Relaxed point defects in ZnMoO4 (P2/c)

Each is one defect in a periodic cell, named by the atoms that it adds and removes. Nearby atoms may have rearranged, and its site needn't be the most stable one. Unless it was free, the lattice is the bulk crystal's, which may come from another functional.

Cu in place of one Zn atom (CuMo16O64Zn15, charge +3, atomic moments summing to 1.9 μB), loosely relaxed in HSE06:
96
Lattice="9.3536 -5.7418 -0.0013 -9.3536 -5.7418 0.0013 0.0201 -5.7418 -9.7385" pbc="T T T"
O -3.38 -14.894 -9.459
O 1.374 -14.909 -9.451
O -3.46 -9.253 -9.434
O 1.345 -9.148 -9.42
O 1.196 -12.153 -9.274
O 5.916 -12.237 -9.28
O -3.543 -12.144 -9.236
O 0.539 -6.65 -8.942
Mo -2.574 -7.904 -8.693
Zn 4.826 -10.547 -8.587
Cu 0.019 -16.007 -8.523
Mo -2.353 -13.208 -8.506
Mo 2.388 -13.208 -8.539
Zn -4.789 -10.546 -8.457
Zn 0.019 -10.403 -8.523
Mo 2.611 -7.905 -8.352
O -0.504 -6.65 -8.103
O -5.878 -12.237 -7.767
O -1.159 -12.155 -7.772
O 3.58 -12.145 -7.81
O -1.337 -14.91 -7.593
O 3.496 -9.253 -7.611
O -5.936 -9.152 -7.584
O -1.309 -9.15 -7.625
O 1.389 -13.687 -7.045
O 6 -7.976 -7.007
O -3.264 -7.875 -7.015
O 1.168 -4.879 -6.953
O 1.394 -8.096 -6.923
O 5.891 -10.774 -6.848
O -3.483 -10.664 -6.83
O 1.213 -10.742 -6.839
Zn 0.015 -12.603 -6.111
Mo 7.049 -9.7 -6.108
Mo -6.968 -9.65 -6.117
Zn -4.686 -6.763 -6.058
Mo -2.292 -9.665 -6.045
Zn 0.061 -6.865 -6.037
Zn 4.668 -6.831 -6.037
Mo 2.244 -9.708 -5.908
O -5.829 -10.771 -5.383
O -1.138 -10.765 -5.352
O -1.109 -5.061 -5.443
O 3.528 -10.755 -5.332
O -5.994 -7.994 -5.162
O -1.31 -8 -5.164
O 8.025 -8.001 -5.174
O 3.335 -8.056 -5.109
O -7.995 -9.197 -4.616
O -3.318 -9.198 -4.578
O 6.042 -9.206 -4.591
O 1.274 -9.328 -4.482
O 1.145 -12.196 -4.396
O 1.202 -6.496 -4.401
O -3.487 -6.446 -4.376
O 5.837 -6.411 -4.407
Zn 0.116 -4.752 -3.764
Zn 4.686 -10.36 -3.654
Zn -4.668 -10.336 -3.653
Mo -7.019 -7.511 -3.668
Mo 6.983 -7.52 -3.726
Mo -2.32 -7.511 -3.638
Mo 2.386 -7.52 -3.582
Zn -0.099 -10.495 -3.543
O -1.185 -12.239 -2.906
O -1.128 -6.456 -2.912
O -5.851 -6.446 -2.929
O 3.534 -6.411 -2.902
O -1.258 -3.589 -2.824
O -6.018 -9.198 -2.727
O -1.341 -9.198 -2.69
O 3.329 -9.207 -2.716
O 6.035 -8.056 -2.199
O -3.344 -7.994 -2.144
O 1.345 -8 -2.134
O 1.326 -2.258 -2.144
O -3.512 -5.013 -1.973
O 1.155 -5.022 -1.955
O 1.125 -10.802 -1.862
O 5.846 -5.028 -1.923
Mo -2.227 -3.967 -1.397
Zn 4.701 -6.83 -1.271
Mo 2.31 -3.923 -1.262
Zn -0.046 -1.123 -1.269
Mo 2.323 -9.7 -1.2
Mo -2.368 -9.65 -1.188
Zn 0 -6.861 -1.196
Zn -4.652 -6.764 -1.247
O -5.875 -5.033 -0.457
O -1.196 -5.002 -0.467
O 3.5 -4.923 -0.477
O -1.151 -10.622 -0.354
O -1.378 -2.355 -0.384
O 3.369 -7.977 -0.302
O -6.074 -7.876 -0.291
O -1.373 -7.947 -0.263

Cu in place of one Zn atom (CuMo16O64Zn15, charge +2, atomic moments summing to 1.1 μB), loosely relaxed in HSE06:
96
Lattice="9.3536 -5.7418 -0.0013 -9.3536 -5.7418 0.0013 0.0201 -5.7418 -9.7385" pbc="T T T"
O -3.335 -9.184 -9.453
O 1.362 -9.181 -9.465
O -3.229 -14.951 -9.404
O 1.299 -15.011 -9.414
O -3.514 -12.161 -9.264
O 1.158 -12.192 -9.258
O 5.852 -12.204 -9.265
O 1.168 -6.385 -9.255
Cu 0.117 -16.34 -8.574
Mo -2.317 -13.227 -8.603
Zn 4.701 -10.375 -8.551
Mo 2.299 -13.263 -8.486
Zn -4.658 -10.351 -8.513
Zn 0.026 -10.344 -8.528
Mo -2.312 -7.51 -8.525
Mo 2.372 -7.523 -8.519
O -5.804 -12.22 -7.777
O -1.135 -12.23 -7.791
O 3.508 -12.214 -7.786
O -1.109 -6.413 -7.804
O -1.158 -15.057 -7.733
O -6.009 -9.205 -7.564
O -1.322 -9.197 -7.589
O 3.382 -9.184 -7.606
O 1.282 -13.748 -7.014
O 6.136 -8.056 -7.03
O -3.315 -7.993 -7.021
O 1.354 -7.994 -7.044
O 5.903 -10.718 -6.874
O 1.141 -4.996 -6.91
O -3.503 -10.77 -6.823
O 1.189 -10.729 -6.837
Zn -0.013 -12.524 -6.068
Mo -7.009 -9.7 -6.083
Mo -2.326 -9.698 -6.087
Mo 2.382 -9.686 -6.098
Zn -4.691 -6.881 -6.097
Zn 4.734 -6.851 -6.097
Zn 0.003 -6.837 -6.089
Mo 6.933 -9.654 -5.964
O -5.857 -10.778 -5.358
O -1.137 -10.762 -5.356
O 3.55 -10.781 -5.383
O -1.164 -4.968 -5.364
O -6.03 -8.04 -5.17
O -1.32 -8.01 -5.153
O 3.373 -8.005 -5.171
O 8.004 -8.018 -5.15
O -8.024 -9.22 -4.587
O -3.333 -9.23 -4.584
O 1.375 -9.204 -4.595
O 5.948 -9.282 -4.537
O 1.165 -12.199 -4.389
O -3.521 -6.477 -4.408
O 5.854 -6.489 -4.385
O 1.179 -6.443 -4.418
Zn 0.042 -10.368 -3.673
Mo -7.031 -7.546 -3.659
Mo -2.332 -7.528 -3.664
Mo 2.341 -7.517 -3.673
Zn 4.615 -10.505 -3.616
Zn -4.664 -10.411 -3.641
Mo 7.051 -7.503 -3.598
Zn -0.002 -4.634 -3.643
O -1.148 -12.161 -2.891
O -5.831 -6.489 -2.922
O 3.534 -6.471 -2.914
O -1.164 -6.445 -2.942
O -6.002 -9.228 -2.716
O -1.296 -9.209 -2.721
O 3.365 -9.23 -2.711
O -1.349 -3.451 -2.728
O 1.343 -8.012 -2.178
O 1.33 -2.283 -2.162
O -3.318 -8.033 -2.142
O 6.016 -7.979 -2.127
O 1.175 -10.765 -1.962
O 1.159 -5.025 -1.952
O -3.521 -5.025 -1.944
O 5.898 -5.002 -1.919
Zn 0.039 -6.791 -1.258
Mo -2.271 -9.679 -1.228
Mo 2.365 -9.709 -1.238
Zn -4.666 -6.855 -1.238
Zn 4.629 -6.862 -1.191
Mo 2.348 -3.961 -1.223
Mo -2.358 -3.943 -1.211
Zn 0.024 -1.111 -1.216
O -5.84 -5.029 -0.469
O -1.169 -4.988 -0.475
O 3.528 -5.022 -0.475
O -1.064 -10.717 -0.426
O 3.26 -8.048 -0.27
O -1.328 -7.937 -0.342
O -1.328 -2.251 -0.274
O 3.344 -2.254 -0.287

Cu in place of one Zn atom (CuMo16O64Zn15, charge +1, atomic moments summing to 1.9 μB), loosely relaxed in HSE06:
96
Lattice="9.3536 -5.7418 -0.0013 -9.3536 -5.7418 0.0013 0.0201 -5.7418 -9.7385" pbc="T T T"
O -3.32 -14.948 -9.47
O -3.329 -9.189 -9.451
O 1.353 -9.187 -9.457
O 1.283 -15.005 -9.393
O -3.486 -12.205 -9.253
O 1.164 -12.195 -9.257
O 5.854 -12.211 -9.267
O 1.152 -6.394 -9.239
Mo -2.279 -13.264 -8.553
Cu 0.018 -16.256 -8.522
Mo 2.314 -13.265 -8.491
Zn -4.652 -10.381 -8.518
Zn 0.019 -10.361 -8.522
Zn 4.69 -10.381 -8.526
Mo -2.311 -7.512 -8.522
Mo 2.347 -7.513 -8.523
O -5.817 -12.213 -7.779
O -1.127 -12.195 -7.788
O 3.522 -12.206 -7.792
O -1.115 -6.393 -7.806
O -1.246 -15.005 -7.65
O -5.997 -9.208 -7.572
O -1.316 -9.187 -7.587
O 3.366 -9.191 -7.592
O 1.337 -13.723 -6.997
O -3.314 -7.988 -7.022
O 1.347 -7.992 -7.03
O 6.096 -8.048 -7.035
O 1.12 -4.961 -6.906
O -3.5 -10.763 -6.829
O 5.866 -10.769 -6.838
O 1.181 -10.74 -6.828
Zn -0.004 -12.548 -6.071
Mo -7.008 -9.69 -6.089
Mo -2.327 -9.695 -6.087
Mo 2.368 -9.688 -6.09
Mo 7.029 -9.704 -6.09
Zn 4.721 -6.867 -6.102
Zn -4.678 -6.845 -6.088
Zn 0.003 -6.835 -6.088
O -5.859 -10.781 -5.364
O -1.144 -10.761 -5.354
O 3.538 -10.771 -5.36
O -1.139 -5.023 -5.363
O -6.012 -8.035 -5.165
O -1.32 -8.014 -5.151
O 3.364 -8.016 -5.153
O 8.037 -8.019 -5.147
O -8.013 -9.221 -4.586
O -3.338 -9.228 -4.591
O 1.354 -9.213 -4.586
O 6.026 -9.244 -4.603
O 1.174 -12.2 -4.383
O -3.512 -6.481 -4.389
O 1.175 -6.457 -4.407
O 5.846 -6.48 -4.399
Zn -4.668 -10.422 -3.652
Zn 0.014 -10.385 -3.656
Zn 4.686 -10.417 -3.654
Mo -7.013 -7.54 -3.652
Mo -2.325 -7.538 -3.654
Mo 2.334 -7.535 -3.661
Mo 7.035 -7.533 -3.647
Zn 0.003 -4.643 -3.649
O -1.159 -12.199 -2.901
O -5.824 -6.483 -2.917
O -1.157 -6.457 -2.924
O 3.523 -6.483 -2.91
O -5.999 -9.229 -2.713
O -1.323 -9.219 -2.718
O 3.345 -9.246 -2.704
O -1.337 -3.47 -2.719
O 1.332 -8.019 -2.161
O 6.005 -8.014 -2.154
O 1.336 -2.272 -2.156
O -3.325 -8.033 -2.14
O 1.16 -5.02 -1.951
O 1.155 -10.765 -1.942
O -3.521 -5.027 -1.944
O 5.875 -5.037 -1.941
Mo -2.329 -9.688 -1.215
Mo 2.342 -9.705 -1.216
Zn 4.647 -6.867 -1.205
Zn -4.661 -6.845 -1.216
Zn 0.02 -6.806 -1.236
Mo 2.344 -3.954 -1.218
Mo -2.35 -3.945 -1.216
Zn 0.013 -1.093 -1.219
O -5.849 -5.029 -0.466
O -1.165 -4.998 -0.476
O 3.517 -5.023 -0.476
O -1.104 -10.701 -0.399
O -1.321 -7.98 -0.309
O 3.274 -8.049 -0.273
O -1.331 -2.25 -0.277
O 3.33 -2.248 -0.284

Cu in place of one Zn atom (CuMo16O64Zn15, atomic moments summing to 1 μB), relaxed in HSE06:
96
Lattice="9.3536 -5.7418 -0.0013 -9.3536 -5.7418 0.0013 0.0201 -5.7418 -9.7385" pbc="T T T"
O 1.365 -14.958 -9.464
O -3.324 -14.945 -9.452
O -3.325 -9.214 -9.454
O 1.358 -9.226 -9.461
O -3.499 -12.199 -9.258
O 1.179 -12.2 -9.27
O 5.857 -12.199 -9.256
O 1.187 -6.494 -9.281
Cu 0.019 -16.2 -8.523
Mo -2.325 -13.264 -8.513
Mo 2.36 -13.264 -8.531
Zn -4.664 -10.396 -8.524
Zn 0.018 -10.398 -8.522
Zn 4.701 -10.396 -8.52
Mo -2.329 -7.538 -8.52
Mo 2.366 -7.539 -8.525
O -5.82 -12.199 -7.789
O -1.143 -12.2 -7.775
O 3.535 -12.199 -7.787
O -1.149 -6.491 -7.767
O -1.33 -14.955 -7.578
O -5.992 -9.203 -7.591
O -1.321 -9.225 -7.583
O 3.362 -9.215 -7.589
O 1.35 -13.734 -7.027
O -3.336 -8.02 -7.016
O 1.352 -8.006 -7.022
O 6.019 -8.005 -7.018
O 1.125 -4.961 -6.915
O -3.511 -10.763 -6.819
O 1.173 -10.758 -6.827
O 5.848 -10.761 -6.819
Zn 0.012 -12.569 -6.085
Mo -7.022 -9.685 -6.109
Mo -2.329 -9.7 -6.083
Mo 2.351 -9.695 -6.086
Mo 7.036 -9.696 -6.091
Zn -4.666 -6.828 -6.087
Zn 0.011 -6.832 -6.083
Zn 4.684 -6.825 -6.091
O -5.862 -10.766 -5.371
O -1.15 -10.764 -5.341
O 3.527 -10.763 -5.347
O -1.146 -5.026 -5.343
O -6.007 -8.023 -5.167
O 3.36 -8.013 -5.152
O 8.031 -8.007 -5.152
O -1.325 -8.019 -5.148
O -8.021 -9.218 -4.603
O -3.337 -9.222 -4.575
O 1.34 -9.212 -4.59
O 6.025 -9.207 -4.581
O 1.17 -12.211 -4.393
O -3.511 -6.473 -4.385
O 1.175 -6.466 -4.406
O 5.84 -6.456 -4.389
Zn -4.668 -10.407 -3.652
Zn 0.012 -10.401 -3.653
Zn 4.685 -10.377 -3.654
Mo -7.005 -7.538 -3.656
Mo 2.352 -7.529 -3.653
Mo 7.017 -7.529 -3.654
Zn 0.005 -4.659 -3.653
Mo -2.332 -7.537 -3.649
O -1.158 -12.208 -2.901
O -5.826 -6.474 -2.921
O -1.153 -6.469 -2.914
O 3.53 -6.457 -2.919
O -5.999 -9.222 -2.729
O -1.315 -9.217 -2.701
O 3.345 -9.208 -2.725
O -1.324 -3.471 -2.715
O 1.338 -8.008 -2.155
O 6.01 -8.012 -2.155
O 1.342 -2.277 -2.158
O -3.33 -8.023 -2.138
O 1.162 -10.768 -1.962
O -3.511 -5.021 -1.958
O 1.166 -5.022 -1.964
O 5.878 -5.023 -1.934
Mo -2.315 -9.684 -1.196
Mo 2.334 -9.697 -1.215
Zn -4.673 -6.829 -1.218
Zn 0.003 -6.827 -1.221
Zn 4.684 -6.826 -1.216
Mo -2.334 -3.953 -1.219
Mo 2.347 -3.959 -1.223
Zn 0.004 -1.09 -1.224
O -5.832 -5.021 -0.486
O -1.157 -5.016 -0.478
O 3.528 -5.023 -0.486
O -1.109 -10.702 -0.391
O -1.334 -7.992 -0.278
O 3.35 -8.007 -0.289
O -1.335 -2.265 -0.284
O 3.354 -2.281 -0.29

Cu in place of one Zn atom (CuMo16O64Zn15, charge -1), loosely relaxed in HSE06:
96
Lattice="9.3536 -5.7418 -0.0013 -9.3536 -5.7418 0.0013 0.0201 -5.7418 -9.7385" pbc="T T T"
O 1.377 -14.939 -9.483
O -3.325 -9.227 -9.458
O 1.352 -9.228 -9.453
O -3.317 -14.954 -9.438
O -3.504 -12.199 -9.266
O 1.182 -12.218 -9.259
O 5.852 -12.197 -9.254
O 1.2 -6.511 -9.286
Cu 0.02 -16.157 -8.521
Mo -2.343 -13.276 -8.518
Mo 2.379 -13.276 -8.525
Zn -4.677 -10.396 -8.527
Zn 0.018 -10.411 -8.522
Zn 4.713 -10.396 -8.517
Mo -2.325 -7.544 -8.526
Mo 2.361 -7.543 -8.519
O -5.815 -12.197 -7.792
O -1.145 -12.217 -7.786
O 3.541 -12.199 -7.779
O -1.164 -6.511 -7.759
O -1.34 -14.939 -7.562
O -6 -9.213 -7.605
O -1.315 -9.228 -7.591
O 3.361 -9.227 -7.586
O 1.361 -13.755 -7.017
O -3.34 -8.025 -7.017
O 1.347 -8.012 -7.017
O 5.999 -7.994 -7.021
O -3.504 -10.758 -6.829
O 1.17 -10.768 -6.829
O 5.85 -10.755 -6.816
O 1.202 -5.053 -6.777
Zn 0.015 -12.58 -6.094
Mo -7.012 -9.696 -6.086
Mo -2.328 -9.689 -6.09
Mo 2.345 -9.696 -6.088
Mo 7.053 -9.688 -6.098
Zn -4.65 -6.823 -6.086
Zn 0.015 -6.818 -6.081
Zn 4.671 -6.809 -6.089
O -5.807 -10.754 -5.349
O -1.15 -10.759 -5.35
O 3.523 -10.759 -5.347
O -1.136 -5.023 -5.331
O -1.323 -8.009 -5.155
O 3.359 -8.014 -5.155
O 8.032 -8.008 -5.162
O -5.983 -7.995 -5.137
O -8.014 -9.213 -4.581
O -3.332 -9.207 -4.586
O 1.337 -9.217 -4.594
O 6.027 -9.202 -4.572
O 1.167 -12.209 -4.401
O -3.502 -6.451 -4.392
O 1.175 -6.482 -4.379
O 5.841 -6.454 -4.394
Zn -4.668 -10.379 -3.652
Zn 0.004 -10.395 -3.657
Zn 4.685 -10.361 -3.654
Mo -7.003 -7.527 -3.654
Mo 7.005 -7.54 -3.664
Mo -2.335 -7.526 -3.65
Mo 2.366 -7.54 -3.644
Zn 0.011 -4.655 -3.649
O -1.157 -12.223 -2.928
O -5.835 -6.451 -2.914
O -1.149 -6.466 -2.906
O 3.53 -6.454 -2.914
O -6.005 -9.208 -2.718
O -1.322 -9.211 -2.723
O 3.343 -9.201 -2.735
O -1.32 -3.475 -2.711
O -3.354 -7.993 -2.168
O 6.011 -8.014 -2.152
O 1.339 -2.267 -2.151
O 1.339 -8.008 -2.145
O 1.152 -10.765 -1.975
O -3.508 -5.017 -1.959
O 1.166 -5.017 -1.955
O 5.823 -5.011 -1.957
Mo -2.325 -9.696 -1.218
Mo 2.318 -9.689 -1.209
Zn -4.689 -6.822 -1.218
Zn 0.001 -6.838 -1.212
Zn 4.699 -6.809 -1.218
Mo -2.329 -3.954 -1.217
Mo 2.345 -3.948 -1.215
Zn 0.001 -1.076 -1.226
O -1.186 -10.796 -0.527
O -5.834 -5.014 -0.489
O -1.154 -5.027 -0.476
O 3.52 -5.017 -0.476
O -1.345 -8.013 -0.289
O 3.371 -7.994 -0.286
O -1.331 -2.27 -0.289
O 3.356 -2.284 -0.289
